Relaxed structures from a DFT study of these cases:
- an O vacancy with added N near the interface of amorphous Al2O3 on amorphous SiO2
- an O vacancy near the interface of amorphous Al2O3 on amorphous SiO2

They can include metastable forms and reference structures, such as a clean host or a free molecule. Learned potentials proposed many of the starting structures, and made any amorphous part.

A periodic cell (Al52NO147Si35, charge +2, net moment 1 μB), relaxed in r2SCAN:
235
Lattice="11 0 0 0 11 0 0 0 24.3453" pbc="T T T"
Al 5.319 1.051 0.103
Al 2.373 8.354 0.068
Al 2.438 2.932 0.21
O 0.999 1.948 0.338
O 2.893 6.335 0.309
Si 7.075 7.453 0.261
O 4.168 8.718 0.348
O 4.052 2.224 0.524
Si 8.851 5.185 0.456
Al 5.945 4.872 0.603
O 2.326 10.277 0.559
Al 0.83 0.203 0.674
Al 10.482 2.824 0.8
O 9.431 1.526 1.135
O 7.587 4.378 1.19
O 6.006 6.594 1.213
Al 9.815 7.758 1.278
O 8.052 8.318 1.276
Al 3.786 10.05 1.547
O 5.081 0.228 1.716
O 9.476 6.031 1.732
O 1.865 7.995 1.742
O 2.539 3.639 1.894
Al 2.382 6.332 2.038
O 5.358 4.174 2.115
Al 4.119 2.976 2.197
Al 8.41 1.251 2.441
O 10.862 3.535 2.387
O 0.632 10.894 2.453
O 10.503 8.6 2.605
Al 7.36 9.103 2.823
O 7.422 10.844 2.754
Al 5.381 6.824 2.948
Al 1.257 9.213 2.866
Al 7.03 4.126 2.983
Al 10.349 5.15 3.036
O 1.163 5.55 3.01
O 5.743 8.509 3.017
O 7.025 2.28 3.066
O 3.053 9.897 3.14
Al 5.872 0.867 3.218
Al 1.417 3.74 3.369
O 3.66 6.444 3.353
O 4.367 1.994 3.638
Al 0.271 0.868 3.831
O 8.656 4.255 3.789
O 9.521 1.359 3.898
O 6.353 5.668 3.952
O 1.521 2.05 4.074
O 8.359 8.46 4.086
O 10.062 6.391 4.24
Al 10.185 8.112 4.339
O 1.001 8.558 4.524
O 2.803 4.066 4.569
Al 3.856 10.248 4.636
O 5.516 10.907 4.702
Al 9.434 2.901 4.78
O 10.858 3.998 4.912
Al 3.127 2.276 4.973
Al 3.043 5.752 4.977
O 0.154 10.865 5.335
Al 9.302 5.398 5.418
O 2.948 0.477 5.546
O 3.556 8.778 5.598
Al 6.303 5.979 5.745
Al 7.973 8.331 5.808
Al 1.855 8.309 6.003
O 8.071 10.225 5.991
Al 9.552 0.23 6.108
O 4.412 5.758 6.125
O 8.065 6.432 6.142
O 6.168 7.783 6.097
Al 6.532 0.081 6.174
O 8.784 3.866 6.24
O 9.806 8.234 6.153
O 10.119 1.93 6.295
O 1.962 6.593 6.289
Al 1.513 0.089 6.47
O 7.077 1.634 6.607
O 6.263 4.35 6.614
O 3.635 2.78 6.748
Al 10.742 3.729 6.762
Al 4.78 8.559 6.813
O 10.479 5.583 6.924
Al 7.451 3.199 7.137
Al 4.586 4.243 7.079
O 5.652 10.035 7.234
O 1.424 4.093 7.319
O 1.671 9.538 7.342
O 1.309 1.363 7.642
Al 9.638 7.05 7.562
Al 1.113 5.857 7.801
O 9.797 0.019 7.879
Al 2.334 2.78 8.041
Al 10.663 1.499 8.362
O 10.192 3.194 8.45
O 8.531 8.277 8.369
O 4.036 8.693 8.448
O 0.147 7.414 8.522
O 8.714 5.887 8.841
Al 8.86 9.915 8.842
O 7.535 3.488 8.919
O 4.581 4.136 8.87
Al 2.517 9.429 8.949
Al 5.691 9.614 8.987
O 2.471 5.716 9.206
O 7.295 10.406 9.303
Al 9.142 4.257 9.368
Al 7.739 7.179 9.521
O 5.078 0.109 9.725
N 1.217 5.245 9.689
O 6.172 7.982 9.735
O 2.065 2.755 9.788
Al 6.084 3.827 9.857
O 2.524 10.884 9.921
O 0.012 1.021 10.072
Al 0.061 8.117 10.151
Al 3.93 5.291 10.282
O 1.821 8.373 10.298
O 9.978 9.725 10.28
Al 6.709 0.624 10.525
O 5.738 5.357 10.647
Al 1.765 1.294 10.745
O 8.461 0.922 10.858
O 9.901 4.205 10.926
Si 9.897 0.256 11.024
O 6.058 2.418 10.976
O 3.97 6.907 11.107
Al 4.082 10.814 11.132
Al 1.332 3.998 11.191
O 7.802 6.891 11.244
Al 5.858 7.085 11.361
O 10.33 7.365 11.464
O 3.213 4.226 11.576
Si 2.86 8.008 11.604
O 3.692 9.314 11.859
O 3.161 1.027 12.028
O 5.849 10.934 11.962
O 0.957 2.37 12.061
O 7.635 3.983 12.14
Si 9.031 7.086 12.342
Si 9.22 4.26 12.404
O 10.43 0.405 12.534
Si 6.462 2.979 12.532
O 0.891 4.989 12.566
O 1.962 7.434 12.782
O 5.987 7.848 12.913
O 9.226 5.691 13.135
Si 10.836 1.878 13.19
O 5.252 3.841 13.157
Si 3.644 4.056 13.197
O 9.708 3.007 13.263
O 8.563 8.26 13.333
O 6.914 1.731 13.445
Si 6.126 0.296 13.528
Si 1.608 6.024 13.548
Si 3.255 1.145 13.684
O 3.045 2.733 13.925
O 3.077 5.359 13.952
Si 7.052 8.463 13.956
O 4.69 0.619 14.182
O 6.902 10.085 14.204
O 2.171 0.184 14.37
O 0.171 1.643 14.729
O 0.669 6.377 14.784
O 6.973 7.76 15.387
Si 1.088 0.575 15.534
O 0.245 10.346 16.091
Si 10.986 6.485 16.242
O 9.771 5.432 16.46
O 10.383 7.971 16.463
O 1.881 1.296 16.71
Si 6.826 7.812 16.996
Si 10.683 9.348 17.249
O 1.129 6.179 17.323
O 5.391 7.158 17.345
O 7.007 9.388 17.452
O 8.102 1.166 17.615
O 1.562 3.628 17.728
O 7.829 6.734 17.654
Si 8.844 5.492 17.804
O 3.096 8.063 17.884
O 8.181 3.993 17.959
O 9.41 9.97 17.997
Si 1.818 2.093 18.103
Si 7.93 10.581 18.136
Si 1.823 5.113 18.302
O 3.406 5.482 18.296
Si 4.162 6.927 18.333
O 0.723 9.08 18.438
Si 7.986 2.505 18.6
O 3.23 1.942 18.882
Si 2.23 8.923 18.928
O 2.903 10.37 19.015
O 0.694 1.409 19.08
O 9.766 5.969 19.053
O 6.5 2.303 19.246
O 7.307 10.805 19.633
O 1.126 5.161 19.771
Si 3.342 0.654 19.865
O 9.041 2.382 19.851
O 4.615 7.153 19.888
Si 6.337 0.994 20.206
O 4.84 0.447 20.326
Si 10.675 5.63 20.351
O 2.284 8.159 20.363
Si 0.726 1.182 20.707
O 2.279 0.857 21.095
Si 3.586 7.521 21.088
Si 9.664 3.006 21.222
O 9.731 4.591 21.156
O 10.715 0.058 21.259
O 0.21 2.54 21.404
O 10.998 6.716 21.471
O 6.656 1.453 21.7
O 3.271 6.239 22.01
O 4.278 8.642 22.032
O 9.863 8.84 22.165
O 8.826 2.554 22.531
Si 9.962 10.394 22.544
Si 10.983 7.778 22.664
O 8.474 10.974 22.813
Si 7.74 1.408 22.878
O 1.48 8.301 22.971
O 2.416 4.106 23.339
Si 5.016 9.181 23.325
Si 3.38 5.38 23.361
O 5.063 10.757 23.367
O 6.436 8.41 23.521
O 4.918 4.919 23.617
O 7.934 6.242 23.924
O 10.754 10.484 23.935
O 10.465 7.287 24.128
O 6.898 1.705 24.239
O 9.943 4.212 24.237

A periodic cell (Al52NO147Si35, charge +2, net moment 1 μB), relaxed in r2SCAN:
235
Lattice="11 0 0 0 11 0 0 0 24.3453" pbc="T T T"
Al 5.288 1.031 0.116
Al 2.38 8.341 0.056
Al 2.448 2.943 0.213
Si 7.083 7.434 0.21
O 2.894 6.318 0.272
O 4.181 8.676 0.344
O 1.026 1.941 0.356
Si 8.871 5.176 0.413
O 4.045 2.224 0.545
Al 5.969 4.844 0.572
O 2.358 10.246 0.578
Al 0.876 0.193 0.685
Al 10.502 2.83 0.773
O 9.402 1.565 1.042
O 7.612 4.363 1.159
O 6.031 6.57 1.176
Al 9.815 7.763 1.224
O 8.053 8.319 1.215
Al 3.818 9.987 1.577
O 5.063 0.221 1.733
O 9.481 6.036 1.691
O 1.872 7.966 1.731
O 2.55 3.688 1.892
Al 2.386 6.292 2.001
O 5.377 4.17 2.096
Al 4.119 2.99 2.208
O 10.875 3.562 2.349
Al 8.417 1.259 2.368
O 0.643 10.882 2.454
O 10.495 8.591 2.561
Al 7.339 9.121 2.742
O 7.42 10.857 2.697
Al 1.255 9.197 2.845
Al 5.397 6.824 2.899
O 5.716 8.524 2.916
Al 7.036 4.124 2.955
Al 10.358 5.17 2.997
O 1.173 5.561 3.034
O 7.043 2.283 3.062
Al 5.882 0.872 3.214
O 3.045 9.883 3.158
O 3.682 6.428 3.3
Al 1.4 3.733 3.379
O 4.378 2.018 3.655
Al 0.28 0.859 3.833
O 9.561 1.38 3.774
O 8.657 4.27 3.759
O 6.351 5.68 3.944
O 8.31 8.469 4.019
O 1.545 2.037 4.054
O 10.031 6.386 4.216
Al 10.142 8.114 4.284
O 0.958 8.571 4.503
O 2.796 4.069 4.573
Al 3.839 10.281 4.647
Al 9.4 2.857 4.73
O 5.511 10.901 4.688
O 10.852 3.926 4.898
Al 3.063 5.761 4.904
Al 3.129 2.297 4.991
Al 9.209 5.369 5.339
O 0.178 10.885 5.364
O 2.958 0.514 5.589
O 3.534 8.801 5.595
Al 6.269 6.012 5.739
Al 7.919 8.402 5.739
O 6.136 7.819 6.042
Al 1.831 8.354 5.973
O 8.04 10.289 5.955
O 4.378 5.784 6.118
O 8.042 6.467 6.122
O 9.738 8.299 6.071
Al 6.491 0.116 6.188
Al 9.582 0.155 6.186
O 9.993 1.89 6.234
O 8.708 3.843 6.184
O 1.949 6.609 6.163
Al 1.518 0.126 6.513
O 6.87 1.694 6.655
Al 10.653 3.651 6.74
O 6.234 4.427 6.672
O 3.575 2.839 6.805
O 10.377 5.546 6.811
Al 4.76 8.576 6.812
Al 7.393 3.219 7.139
Al 4.557 4.289 7.128
O 5.628 10.043 7.234
O 1.683 9.558 7.345
O 1.343 4.112 7.385
Al 9.53 7.073 7.44
Al 0.989 5.886 7.486
O 1.241 1.395 7.686
O 9.811 10.992 7.953
Al 2.284 2.798 8.113
O 0.128 7.439 8.229
O 8.516 8.328 8.337
O 10.128 3.154 8.439
O 4.03 8.682 8.449
Al 10.637 1.462 8.523
O 8.743 5.909 8.81
O 7.501 3.511 8.924
O 4.549 4.197 8.934
Al 2.499 9.396 8.969
Al 5.686 9.649 8.994
Al 8.841 9.926 8.979
O 1.292 5.823 9.334
O 7.25 10.513 9.272
Al 9.106 4.256 9.371
Al 7.785 7.226 9.503
O 5.016 0.124 9.748
O 6.198 8.004 9.741
O 2.066 2.644 9.882
Al 6.084 3.824 9.9
Al 0.421 7.321 9.954
O 2.467 10.805 9.993
N 2.114 5.102 10.107
O 10.942 1.015 10.216
O 1.914 8.224 10.26
Al 6.66 0.691 10.528
Al 3.977 5.181 10.49
O 9.598 9.872 10.542
Al 1.701 1.172 10.845
O 5.788 5.313 10.753
O 8.345 1.194 10.881
O 9.877 4.236 10.912
Si 9.69 0.359 11.149
O 6.001 2.473 11.068
O 4.03 6.854 11.142
O 7.841 6.88 11.209
O 10.357 7.35 11.247
Al 4.08 10.782 11.183
Al 1.591 3.815 11.4
Al 5.926 7.071 11.362
Si 2.909 7.947 11.619
O 3.419 4.012 11.807
O 3.71 9.263 11.882
O 5.851 10.926 11.965
O 3.141 0.947 12.12
O 0.999 2.274 12.199
O 7.68 3.986 12.235
Si 9.115 7.128 12.237
Si 9.263 4.307 12.414
Si 6.513 2.981 12.621
O 0.988 4.914 12.61
O 10.208 0.524 12.667
O 2.013 7.341 12.785
O 6.066 7.835 12.909
O 9.331 5.767 13.077
O 8.66 8.29 13.247
Si 10.803 1.907 13.308
O 9.807 3.148 13.363
O 5.39 3.831 13.419
Si 3.782 3.972 13.432
Si 6.164 0.253 13.534
O 6.944 1.687 13.48
Si 1.675 5.957 13.609
Si 3.287 1.056 13.775
Si 7.162 8.45 13.919
O 3.152 2.64 14.104
O 3.122 5.293 14.085
O 4.726 0.494 14.221
O 6.992 10.063 14.179
O 2.177 0.143 14.479
O 0.173 1.643 14.832
O 0.69 6.349 14.795
O 7.104 7.742 15.352
Si 1.081 0.557 15.619
O 0.239 10.313 16.137
Si 10.976 6.47 16.238
O 10.339 7.946 16.441
O 9.779 5.396 16.456
O 1.845 1.263 16.82
Si 6.866 7.805 16.951
O 1.13 6.221 17.323
O 5.397 7.209 17.269
Si 10.667 9.296 17.265
O 7.039 9.378 17.418
O 8.125 1.146 17.643
O 7.809 6.692 17.644
O 1.67 3.677 17.689
Si 8.843 5.467 17.795
O 3.17 8.212 17.905
O 8.19 3.967 17.983
O 9.422 9.938 18.042
Si 7.944 10.557 18.144
Si 1.851 2.154 18.153
Si 1.854 5.163 18.289
O 3.418 5.592 18.288
Si 4.2 7.024 18.307
O 0.701 8.964 18.44
Si 7.993 2.481 18.63
O 3.274 1.959 18.901
O 9.778 5.982 19.019
Si 2.2 8.934 18.969
O 0.718 1.608 19.2
O 2.689 10.436 19.185
O 6.507 2.262 19.275
O 7.305 10.758 19.635
O 1.133 5.153 19.75
Si 3.325 0.704 19.93
O 9.039 2.373 19.891
O 4.681 7.206 19.864
Si 6.326 0.935 20.209
O 4.83 0.367 20.279
Si 10.685 5.65 20.318
O 2.296 8.082 20.347
Si 0.762 1.289 20.808
O 9.73 4.628 21.125
Si 3.626 7.5 21.063
O 2.338 1.061 21.193
O 10.865 0.038 21.284
Si 9.596 3.055 21.263
O -0.001 6.757 21.418
O 0.102 2.535 21.591
O 6.6 1.355 21.723
O 3.326 6.205 21.97
O 4.258 8.637 22.027
O 9.871 8.879 22.165
O 8.628 2.723 22.516
Si 10.033 10.429 22.546
Si 10.988 7.795 22.631
O 8.581 0.098 22.779
Si 7.707 1.447 22.88
O 1.487 8.3 22.957
O 2.425 4.089 23.316
Si 3.396 5.359 23.331
Si 5.007 9.162 23.318
O 5.038 10.735 23.384
O 6.434 8.391 23.477
O 4.928 4.887 23.599
O 7.943 6.222 23.878
O 10.787 10.466 23.964
O 10.464 7.271 24.081
O 9.984 4.222 24.201
O 6.866 1.684 24.253

A periodic cell (Al52NO147Si35, charge +1), relaxed in r2SCAN:
235
Lattice="11 0 0 0 11 0 0 0 24.3453" pbc="T T T"
Al 5.264 1.017 0.103
Al 2.326 8.386 0.063
Al 2.406 2.909 0.177
O 0.969 1.92 0.284
O 2.824 6.329 0.257
Si 7.061 7.447 0.251
O 4.128 8.703 0.345
Si 8.8 5.159 0.413
O 4.017 2.207 0.507
Al 5.871 4.858 0.559
O 2.3 10.273 0.595
Al 0.796 0.198 0.712
Al 10.448 2.817 0.711
O 9.358 1.529 0.956
O 7.511 4.357 1.11
O 5.974 6.575 1.172
Al 9.803 7.709 1.272
O 8.043 8.288 1.278
Al 3.758 10.01 1.593
O 5.023 0.219 1.721
O 9.441 5.984 1.688
O 1.837 8.005 1.736
O 2.487 3.601 1.857
Al 2.31 6.322 1.987
O 5.278 4.153 2.064
Al 4.054 2.935 2.21
Al 8.36 1.236 2.286
O 10.833 3.527 2.275
O 0.602 10.906 2.492
O 10.475 8.579 2.587
O 7.378 10.839 2.679
Al 7.349 9.105 2.811
Al 6.916 4.115 2.923
Al 5.342 6.831 2.897
Al 1.214 9.222 2.873
O 6.978 2.263 3.009
Al 10.286 5.085 3.033
O 1.112 5.529 2.973
O 5.728 8.507 2.954
Al 5.837 0.848 3.222
O 3.019 9.9 3.188
Al 1.36 3.708 3.318
O 3.622 6.458 3.256
O 9.5 1.379 3.672
O 4.319 1.978 3.668
O 8.511 4.269 3.685
Al 0.208 0.878 3.893
O 6.228 5.657 3.936
O 1.476 2.06 4.103
O 8.341 8.529 4.112
O 9.962 6.383 4.174
Al 10.144 8.092 4.33
O 2.793 4.075 4.48
O 0.931 8.607 4.531
Al 9.202 2.839 4.623
O 10.631 3.953 4.74
Al 3.795 10.312 4.693
O 5.495 10.873 4.701
Al 3.055 5.754 4.854
Al 3.069 2.346 5.052
Al 9.152 5.379 5.328
O 0.145 10.895 5.436
O 2.921 0.541 5.644
O 3.498 8.827 5.648
Al 6.197 6.019 5.744
Al 7.943 8.316 5.83
O 7.948 6.442 6.035
O 1.871 6.557 6.013
Al 1.804 8.318 5.997
O 9.834 1.873 6.107
O 8.579 3.838 6.138
O 4.318 5.844 6.115
O 6.111 7.835 6.121
O 8.049 10.226 6.075
Al 6.494 0.086 6.198
O 9.798 8.176 6.174
Al 9.554 0.147 6.28
Al 1.498 0.117 6.598
O 6.833 1.692 6.592
Al 10.437 3.545 6.623
O 6.133 4.469 6.734
O 3.535 2.953 6.846
O 10.317 5.492 6.764
O 1.136 3.826 6.871
Al 4.734 8.601 6.865
Al 7.273 3.229 7.132
Al 4.457 4.415 7.256
Al 1.053 5.602 7.291
O 5.608 10.072 7.274
O 1.627 9.5 7.409
Al 9.741 7.008 7.607
O 1.241 1.383 7.768
O 9.832 0.036 8.043
Al 2.15 3.011 8.079
O 10.09 3.118 8.41
O 0.382 6.928 8.422
O 2.217 4.975 8.55
O 8.764 8.311 8.485
O 4.032 8.717 8.511
Al 10.697 1.472 8.643
O 8.707 5.865 8.773
O 7.458 3.476 8.928
O 4.61 4.27 9.042
Al 2.475 9.372 9.045
Al 5.722 9.673 9.022
Al 8.923 9.934 9.112
Al 9.063 4.217 9.342
O 7.307 10.506 9.315
Al 7.841 7.22 9.5
O 6.258 8.011 9.724
O 5.076 0.173 9.764
O 2.001 2.712 9.865
Al 6.091 3.872 9.965
N 2.093 5.389 9.985
O 2.495 10.826 10.036
Al 0.815 6.842 10.147
O 10.978 1.039 10.32
O 1.995 8.2 10.357
Al 6.712 0.726 10.549
Al 3.969 5.287 10.523
O 9.604 9.926 10.708
O 5.844 5.366 10.826
Al 1.749 1.244 10.866
O 8.382 1.256 10.929
O 9.825 4.248 10.888
O 6.045 2.51 11.128
Al 1.676 3.937 11.238
O 7.94 6.943 11.206
O 10.504 7.298 11.179
Al 4.114 10.836 11.176
Si 9.716 0.424 11.26
O 4.127 6.92 11.274
Al 6.015 7.1 11.392
Si 3.002 8.023 11.708
O 3.458 4.047 11.801
O 3.782 9.352 11.953
O 5.913 10.96 11.981
O 3.198 1.013 12.12
O 1.075 2.41 12.204
Si 9.257 7.182 12.182
O 7.707 4.027 12.351
Si 9.284 4.366 12.416
O 1.085 5.132 12.392
Si 6.538 3.01 12.678
O 10.252 0.656 12.761
O 2.126 7.465 12.924
O 6.185 7.887 12.924
O 9.404 5.829 13.055
O 8.794 8.33 13.23
Si 10.908 2.043 13.328
O 9.919 3.285 13.401
Si 3.792 3.974 13.425
O 6.965 1.718 13.543
O 5.4 3.857 13.46
Si 6.218 0.266 13.551
Si 1.716 6.016 13.573
Si 3.34 1.063 13.775
Si 7.299 8.488 13.913
O 3.201 2.639 14.129
O 3.1 5.271 14.092
O 4.766 0.472 14.232
O 7.093 10.098 14.187
O 2.208 0.151 14.455
O 0.68 6.286 14.755
O 0.298 1.771 14.855
O 7.212 7.777 15.356
Si 1.13 0.599 15.595
O 0.224 10.381 16.088
Si 10.994 6.466 16.202
O 10.409 7.966 16.39
O 9.775 5.425 16.454
O 1.926 1.227 16.825
Si 6.892 7.816 16.941
O 5.42 7.201 17.246
Si 10.694 9.331 17.206
O 1.139 6.192 17.294
O 7.027 9.389 17.425
O 8.137 1.153 17.617
O 1.648 3.641 17.704
O 7.825 6.715 17.671
Si 8.859 5.487 17.805
O 3.165 8.16 17.86
O 8.21 3.981 17.985
O 9.428 9.929 17.988
Si 7.958 10.563 18.121
Si 1.87 2.119 18.155
O 3.432 5.553 18.242
Si 1.859 5.14 18.268
Si 4.21 6.99 18.274
O 0.737 9.031 18.385
Si 8.014 2.484 18.611
O 3.281 1.97 18.938
Si 2.232 8.937 18.917
O 9.797 5.989 19.032
O 2.798 10.416 19.1
O 0.736 1.513 19.172
O 6.529 2.269 19.259
O 7.342 10.773 19.623
O 1.152 5.162 19.737
O 4.655 7.176 19.841
Si 3.356 0.675 19.916
O 9.069 2.35 19.86
Si 6.356 0.944 20.2
O 4.864 0.371 20.277
Si 10.703 5.63 20.328
O 2.298 8.117 20.317
Si 0.77 1.224 20.788
Si 3.605 7.494 21.046
O 9.743 4.587 21.104
O 2.337 0.95 21.173
Si 9.638 3.01 21.239
O 10.82 0.028 21.298
O 0.164 2.524 21.524
O 0.017 6.703 21.462
O 6.626 1.374 21.709
O 3.25 6.203 21.941
O 4.282 8.594 22.022
O 9.867 8.833 22.148
O 8.711 2.614 22.5
Si 10.001 10.38 22.555
Si 10.99 7.774 22.652
O 8.527 0.005 22.777
Si 7.72 1.395 22.883
O 1.485 8.32 22.933
O 2.373 4.086 23.303
Si 3.322 5.372 23.316
Si 4.98 9.165 23.327
O 4.994 10.741 23.347
O 6.419 8.434 23.538
O 4.864 4.919 23.564
O 7.926 6.26 23.887
O 10.753 10.423 23.971
O 10.492 7.288 24.12
O 6.857 1.641 24.241
O 9.892 4.21 24.156

A periodic cell (Al52NO147Si35, charge -1), relaxed in r2SCAN:
235
Lattice="11 0 0 0 11 0 0 0 24.3453" pbc="T T T"
Al 2.523 2.853 0.142
Al 2.412 8.438 0.092
Al 5.333 0.905 0.191
O 2.857 6.231 0.188
Si 7.181 7.362 0.212
O 4.242 8.55 0.324
O 1.084 1.88 0.423
Si 8.944 5.098 0.448
O 4.082 2.101 0.553
Al 6.015 4.749 0.565
O 2.554 10.205 0.714
Al 1.057 0.131 0.836
Al 10.54 2.741 0.885
O 7.67 4.303 1.139
O 6.108 6.49 1.12
O 9.402 1.52 1.195
O 8.114 8.271 1.237
Al 9.882 7.707 1.282
O 2.619 3.679 1.741
O 9.572 5.983 1.697
O 1.849 7.928 1.705
O 5.176 0.093 1.78
Al 4.081 9.702 1.798
Al 2.357 6.234 1.902
O 5.436 4.079 2.063
Al 4.155 2.944 2.216
O 10.913 3.509 2.425
Al 8.483 1.27 2.599
O 0.71 10.785 2.563
O 5.681 8.509 2.719
O 10.534 8.492 2.653
Al 5.415 6.745 2.824
Al 7.371 9.085 2.783
O 7.505 10.817 2.827
Al 7.134 4.099 3.009
O 1.191 5.495 2.997
Al 1.322 9.086 2.993
O 7.053 2.249 3.128
Al 10.305 5.093 3.094
O 3.694 6.393 3.09
Al 1.517 3.65 3.195
Al 5.894 0.815 3.313
O 3.121 9.664 3.287
O 4.403 1.922 3.618
O 8.747 4.324 3.74
O 6.402 5.654 3.829
Al 0.3 0.81 3.932
O 9.616 1.399 3.969
O 1.563 2.006 3.997
O 8.299 8.352 4.057
O 2.86 3.986 4.321
O 10.163 6.248 4.414
Al 10.174 7.981 4.351
O 0.954 8.502 4.644
Al 3.019 5.698 4.698
O 5.499 10.7 4.681
Al 3.825 10.105 4.84
Al 3.169 2.277 4.974
Al 9.383 2.476 5.373
O 10.701 3.652 5.445
Al 9.166 5.17 5.481
O 0.2 10.886 5.461
O 2.984 0.487 5.57
O 4.462 5.576 5.632
Al 6.229 5.892 5.704
Al 7.792 8.178 5.775
O 3.476 8.671 5.824
O 7.96 6.378 5.917
O 2.026 6.407 5.994
O 8.307 3.647 6.12
O 9.785 8.435 6.137
O 7.913 10.011 6.122
O 6.037 7.667 6.192
Al 1.748 8.162 6.217
Al 6.408 10.94 6.242
Al 9.624 10.497 6.415
O 6.491 1.602 6.501
Al 1.577 0.175 6.568
O 3.559 2.914 6.648
O 9.496 1.302 6.685
O 6.087 4.55 6.987
O 10.187 5.63 7.024
Al 7.022 3.084 7.139
Al 10.944 4.068 7.134
Al 4.34 4.558 7.14
Al 4.644 8.316 7.098
O 5.518 9.888 7.282
O 1.71 9.673 7.416
Al 10.154 7.301 7.508
O 1.223 1.521 7.631
O 1.601 4.251 7.556
Al 1.932 5.965 7.93
O 0.884 7.459 7.904
O 3.759 6.108 8.083
Al 2.51 2.831 8.171
O 10.027 10.522 8.169
Al 10.492 1.353 8.29
O 10.088 3.135 8.405
O 8.922 8.037 8.604
O 3.934 8.795 8.727
O 8.219 5.426 8.813
O 4.192 3.779 8.91
O 7.199 3.024 8.955
Al 5.655 9.664 9.031
Al 2.296 9.359 9.089
Al 7.731 6.939 9.343
Al 8.907 9.702 9.257
O 7.298 10.416 9.325
Al 8.802 3.925 9.366
O 6.238 7.946 9.553
O 5.042 0.26 9.671
Al 5.75 3.697 9.814
N 1.846 5.527 9.837
O 1.998 2.695 9.87
Al 3.78 5.575 9.894
O 2.378 10.868 10.024
O 10.832 1.088 10.141
Al 6.667 0.774 10.449
O 5.594 5.353 10.369
O 1.841 8.249 10.546
Al 1.556 1.292 10.807
Al 0.861 6.694 10.816
O 8.291 1.333 10.899
O 9.596 4.122 10.911
O 9.492 9.955 10.859
Al 1.666 4.056 11.06
O 7.777 6.842 11.118
O 4.043 6.967 11.12
O 10.306 7.343 11.122
Al 3.995 10.933 11.052
Si 9.643 0.51 11.173
O 5.864 2.53 11.169
Al 5.895 7.023 11.2
Si 3.039 8.106 11.704
O 3.295 4.105 11.781
O 5.846 0.012 11.886
O 3.812 9.442 11.898
O 3.028 1.019 12.09
O 0.933 2.581 12.129
Si 9.054 7.151 12.102
O 1.008 5.463 12.25
Si 9.08 4.35 12.413
O 7.492 4.1 12.452
O 10.224 0.761 12.666
Si 6.35 3.028 12.683
O 6.03 7.794 12.79
O 9.29 5.83 13.004
O 2.262 7.557 13.022
O 8.605 8.308 13.14
Si 10.817 2.151 13.266
O 9.77 3.337 13.45
Si 3.61 3.954 13.354
Si 6.095 0.274 13.457
O 6.828 1.732 13.542
O 5.214 3.853 13.487
Si 1.693 6.132 13.577
Si 3.215 1.057 13.723
Si 7.105 8.453 13.782
O 3.047 2.618 14.109
O 2.904 5.205 14.13
O 6.902 10.053 14.097
O 4.646 0.462 14.154
O 2.123 0.141 14.481
O 0.592 6.415 14.702
O 0.225 1.816 14.792
O 7.066 7.752 15.248
Si 1.031 0.655 15.564
O 0.139 10.434 16.101
Si 10.953 6.534 16.17
O 9.776 5.453 16.45
O 10.341 8.014 16.419
O 1.773 1.288 16.834
Si 6.864 7.852 16.837
O 1.136 6.275 17.23
O 5.393 7.287 17.22
Si 10.674 9.373 17.229
O 7.076 9.429 17.293
O 8.159 1.197 17.628
O 7.79 6.745 17.578
O 1.679 3.732 17.682
Si 8.836 5.538 17.779
O 3.211 8.329 17.916
O 8.201 4.027 17.996
Si 1.845 2.204 18.138
O 9.432 9.965 18.057
Si 7.955 10.589 18.072
Si 1.845 5.24 18.229
O 3.405 5.682 18.228
Si 4.212 7.101 18.274
O 0.742 9.04 18.382
Si 8.024 2.525 18.626
O 3.29 1.989 18.843
O 9.747 6.086 19.012
Si 2.213 8.995 18.991
O 0.744 1.708 19.246
O 6.547 2.287 19.287
O 2.651 10.496 19.304
O 7.271 10.742 19.542
O 1.113 5.263 19.687
O 4.704 7.22 19.829
Si 3.339 0.794 19.941
O 9.074 2.42 19.88
Si 6.361 0.931 20.184
O 4.842 0.437 20.263
Si 10.677 5.744 20.3
O 2.325 8.081 20.329
Si 0.811 1.392 20.855
O 9.742 4.69 21.085
Si 3.656 7.479 21.055
O 2.405 1.248 21.209
Si 9.578 3.123 21.269
O 0.026 0.082 21.353
O 10.999 6.828 21.421
O 0.069 2.591 21.636
O 6.717 1.226 21.693
O 3.366 6.149 21.911
O 4.331 8.589 22.013
O 9.959 8.969 22.219
O 8.537 2.839 22.469
Si 10.193 10.503 22.64
Si 0.054 7.85 22.666
O 8.784 0.252 22.86
Si 7.745 1.483 22.896
O 1.571 8.334 22.947
O 2.534 3.971 23.206
Si 3.436 5.298 23.291
Si 5.084 9.069 23.334
O 5.163 10.64 23.391
O 6.517 8.3 23.459
O 4.981 4.862 23.573
O 8.092 6.186 23.878
O 10.979 10.477 24.034
O 10.55 7.323 24.109
O 6.847 1.687 24.215
O 10.054 4.118 24.248
